Relaxed structures: R-3m Bi2Se3(0001) on Fm-3m K2Se(111)

7 cells of Bi2Se3(0001) on 4 of K2Se(111), with [1-540] along [10-1]; the film is strained by −1.6% and −1.6% in the plane and +1.8% along its normal. The learned potential PET-MAD placed the film on the substrate, for up to three pairs of terminations. DFT then relaxed up to 6 Å on each side of the interface, with the rest of the substrate held and the rest of the film rigid, and the same atoms of each slab alone.

The interface (42 Bi, 40 K and 83 Se atoms), relaxed in r2SCAN+rVV10:
165
Lattice="10.7991 0 0 -5.3996 9.3523 0 0 0 64" pbc="T T F"
K 2.698 1.564 7.117
K 8.097 1.564 7.117
K -0.002 6.24 7.117
K 5.398 6.24 7.117
Se 0 3.121 8.194
Se 5.4 3.121 8.194
Se -2.699 7.797 8.194
Se 2.7 7.797 8.194
K 0.006 0.008 9.325
K 5.405 0.008 9.325
K -2.694 4.685 9.325
K 2.705 4.685 9.325
K 0 3.117 11.512
K 5.4 3.117 11.512
K -2.7 7.794 11.512
K 2.7 7.794 11.512
Se 0 0 12.615
Se 5.4 0 12.615
Se -2.7 4.676 12.615
Se 2.7 4.676 12.615
K 2.7 1.559 13.717
K 8.099 1.559 13.717
K 0 6.235 13.717
K 5.4 6.235 13.717
K 0 0 15.921
K 5.4 0 15.921
K -2.7 4.676 15.921
K 2.7 4.676 15.921
Se 2.7 1.559 17.023
Se 8.099 1.559 17.023
Se 0 6.235 17.023
Se 5.4 6.235 17.023
K 0 3.117 18.126
K 5.4 3.117 18.126
K -2.7 7.794 18.126
K 2.7 7.794 18.126
K 2.7 1.559 20.33
K 8.099 1.559 20.33
K 0 6.235 20.33
K 5.4 6.235 20.33
Se 0 3.117 21.432
Se 5.4 3.117 21.432
Se -2.7 7.794 21.432
Se 2.7 7.794 21.432
K 5.402 0.001 22.562
K 2.706 4.682 22.553
K 8.095 4.679 22.553
K -5.395 9.348 22.555
K 0.015 3.116 24.756
K 5.404 3.124 24.776
K -2.695 7.803 24.78
K 2.722 7.809 24.78
Se 0.037 0.001 25.884
Se 5.413 0.015 25.879
Se 2.709 4.705 25.873
Se 8.091 4.669 25.871
K -0.035 6.215 26.939
K 2.708 1.633 27.017
K 8.176 1.554 26.996
K 5.409 6.233 27.11
Se -0.071 2.932 29.914
Se 3.783 4.265 29.914
Se -3.146 5.605 29.919
Se 4.549 8.287 29.931
Se 3.027 0.24 30.007
Se 6.847 1.591 30.013
Se 0.711 6.961 30.031
Bi 0.692 0.705 31.522
Bi 8.414 3.388 31.531
Bi 1.483 4.703 31.531
Bi 5.332 6.049 31.542
Bi 4.538 2.068 31.587
Bi -1.63 7.359 31.599
Bi 2.27 8.729 31.604
Se 9.187 1.164 33.513
Se 2.234 2.478 33.512
Se 6.109 3.828 33.505
Se -0.831 5.154 33.511
Se 3.015 6.483 33.507
Se -3.941 7.835 33.507
Se -0.072 9.167 33.516
Bi 3.014 0.258 35.479
Bi 6.871 1.594 35.479
Bi -0.071 2.93 35.479
Bi 3.786 4.266 35.479
Bi -3.157 5.602 35.479
Bi 0.7 6.938 35.479
Bi 4.557 8.274 35.479
Se 0.7 0.704 37.072
Se 4.557 2.04 37.072
Se 8.414 3.376 37.072
Se 1.471 4.712 37.072
Se 5.328 6.048 37.072
Se -1.614 7.384 37.072
Se 2.243 8.72 37.072
Se 9.187 1.149 39.859
Se 2.245 2.485 39.859
Se 6.102 3.821 39.859
Se -0.84 5.157 39.859
Se 3.016 6.493 39.859
Se -3.926 7.829 39.859
Se -0.069 9.165 39.859
Bi 3.017 0.26 41.451
Bi 6.874 1.596 41.451
Bi -0.068 2.932 41.451
Bi 3.789 4.268 41.451
Bi -3.154 5.604 41.451
Bi 0.703 6.94 41.451
Bi 4.56 8.276 41.451
Se 0.702 0.703 43.419
Se 4.559 2.039 43.419
Se 8.416 3.375 43.419
Se 1.473 4.711 43.419
Se 5.33 6.047 43.419
Se -1.612 7.383 43.419
Se 2.245 8.719 43.419
Bi 9.185 1.149 45.385
Bi 2.243 2.485 45.385
Bi 6.1 3.821 45.385
Bi -0.843 5.157 45.385
Bi 3.014 6.493 45.385
Bi -3.928 7.829 45.385
Bi -0.071 9.165 45.385
Se 3.014 0.258 46.978
Se 6.871 1.594 46.978
Se -0.072 2.93 46.978
Se 3.785 4.266 46.978
Se -3.157 5.602 46.978
Se 0.7 6.939 46.978
Se 4.557 8.274 46.978
Se 0.702 0.704 49.765
Se 4.559 2.04 49.765
Se 8.416 3.376 49.765
Se 1.474 4.712 49.765
Se 5.33 6.048 49.765
Se -1.612 7.384 49.765
Se 2.245 8.72 49.765
Bi 9.188 1.151 51.357
Bi 2.246 2.487 51.357
Bi 6.103 3.823 51.357
Bi -0.839 5.159 51.357
Bi 3.017 6.495 51.357
Bi -3.925 7.831 51.357
Bi -0.068 9.167 51.357
Se 3.015 0.264 53.305
Se 6.872 1.6 53.305
Se -0.07 2.936 53.305
Se 3.787 4.272 53.305
Se -3.156 5.608 53.305
Se 0.701 6.944 53.305
Se 4.558 8.28 53.305
Bi 0.697 0.712 55.265
Bi 4.554 2.048 55.265
Bi 8.411 3.384 55.265
Bi 1.469 4.72 55.265
Bi 5.326 6.056 55.265
Bi -1.617 7.392 55.265
Bi 2.24 8.728 55.265
Se 9.182 1.158 56.839
Se 2.24 2.494 56.839
Se 6.097 3.83 56.839
Se -0.845 5.167 56.839
Se 3.012 6.503 56.839
Se -3.931 7.838 56.839
Se -0.074 9.175 56.839

The strained slab of R-3m Bi2Se3(0001) alone (42 Bi and 63 Se atoms), relaxed in r2SCAN+rVV10:
105
Lattice="10.7991 0 0 -5.3996 9.3523 0 0 0 40.32" pbc="T T F"
Se 3.015 0.267 6.738
Se 6.872 1.6 6.74
Se -0.068 2.941 6.741
Se 3.787 4.272 6.737
Se -3.154 5.609 6.737
Se 0.702 6.943 6.74
Se 4.556 8.284 6.738
Bi 0.7 0.712 8.312
Bi 4.558 2.047 8.312
Bi 8.416 3.383 8.312
Bi 1.474 4.717 8.314
Bi 5.328 6.055 8.31
Bi -1.614 7.39 8.312
Bi 2.243 8.725 8.313
Se 9.185 1.148 10.275
Se 2.245 2.485 10.274
Se 6.103 3.825 10.275
Se -0.843 5.159 10.277
Se 3.015 6.495 10.276
Se -3.927 7.829 10.274
Se -0.07 9.166 10.275
Bi 3.013 0.257 12.223
Bi 6.87 1.593 12.223
Bi -0.072 2.929 12.223
Bi 3.784 4.265 12.223
Bi -3.158 5.601 12.223
Bi 0.699 6.937 12.223
Bi 4.556 8.273 12.223
Se 0.699 0.702 13.816
Se 4.556 2.038 13.816
Se 8.412 3.375 13.816
Se 1.47 4.71 13.816
Se 5.327 6.047 13.816
Se -1.615 7.383 13.816
Se 2.242 8.719 13.816
Se 9.186 1.148 16.603
Se 2.244 2.484 16.603
Se 6.101 3.82 16.603
Se -0.842 5.156 16.603
Se 3.015 6.492 16.603
Se -3.927 7.828 16.603
Se -0.07 9.164 16.603
Bi 3.016 0.259 18.195
Bi 6.873 1.595 18.195
Bi -0.069 2.931 18.195
Bi 3.788 4.267 18.195
Bi -3.155 5.603 18.195
Bi 0.702 6.939 18.195
Bi 4.559 8.275 18.195
Se 0.701 0.702 20.162
Se 4.558 2.038 20.162
Se 8.415 3.374 20.162
Se 1.472 4.71 20.162
Se 5.329 6.046 20.162
Se -1.613 7.382 20.162
Se 2.244 8.718 20.162
Bi 9.184 1.148 22.129
Bi 2.242 2.484 22.129
Bi 6.099 3.82 22.129
Bi -0.844 5.156 22.129
Bi 3.013 6.492 22.129
Bi -3.929 7.828 22.129
Bi -0.072 9.164 22.129
Se 3.013 0.257 23.722
Se 6.87 1.593 23.722
Se -0.073 2.929 23.722
Se 3.784 4.265 23.722
Se -3.158 5.601 23.722
Se 0.699 6.937 23.722
Se 4.556 8.273 23.722
Se 0.701 0.703 26.509
Se 4.558 2.039 26.509
Se 8.415 3.375 26.509
Se 1.472 4.711 26.509
Se 5.329 6.047 26.509
Se -1.613 7.383 26.509
Se 2.244 8.719 26.509
Bi 9.187 1.149 28.101
Bi 2.245 2.486 28.101
Bi 6.102 3.821 28.101
Bi -0.841 5.158 28.101
Bi 3.016 6.494 28.101
Bi -3.926 7.83 28.101
Bi -0.069 9.166 28.101
Se 3.014 0.262 30.049
Se 6.871 1.598 30.049
Se -0.071 2.934 30.049
Se 3.786 4.271 30.049
Se -3.157 5.606 30.049
Se 0.7 6.943 30.049
Se 4.557 8.279 30.049
Bi 0.696 0.71 32.009
Bi 4.553 2.046 32.009
Bi 8.41 3.383 32.009
Bi 1.468 4.718 32.009
Bi 5.324 6.055 32.009
Bi -1.618 7.391 32.009
Bi 2.239 8.727 32.009
Se 9.181 1.157 33.583
Se 2.239 2.493 33.583
Se 6.096 3.829 33.583
Se -0.846 5.165 33.583
Se 3.011 6.501 33.583
Se -3.932 7.837 33.583
Se -0.075 9.173 33.583
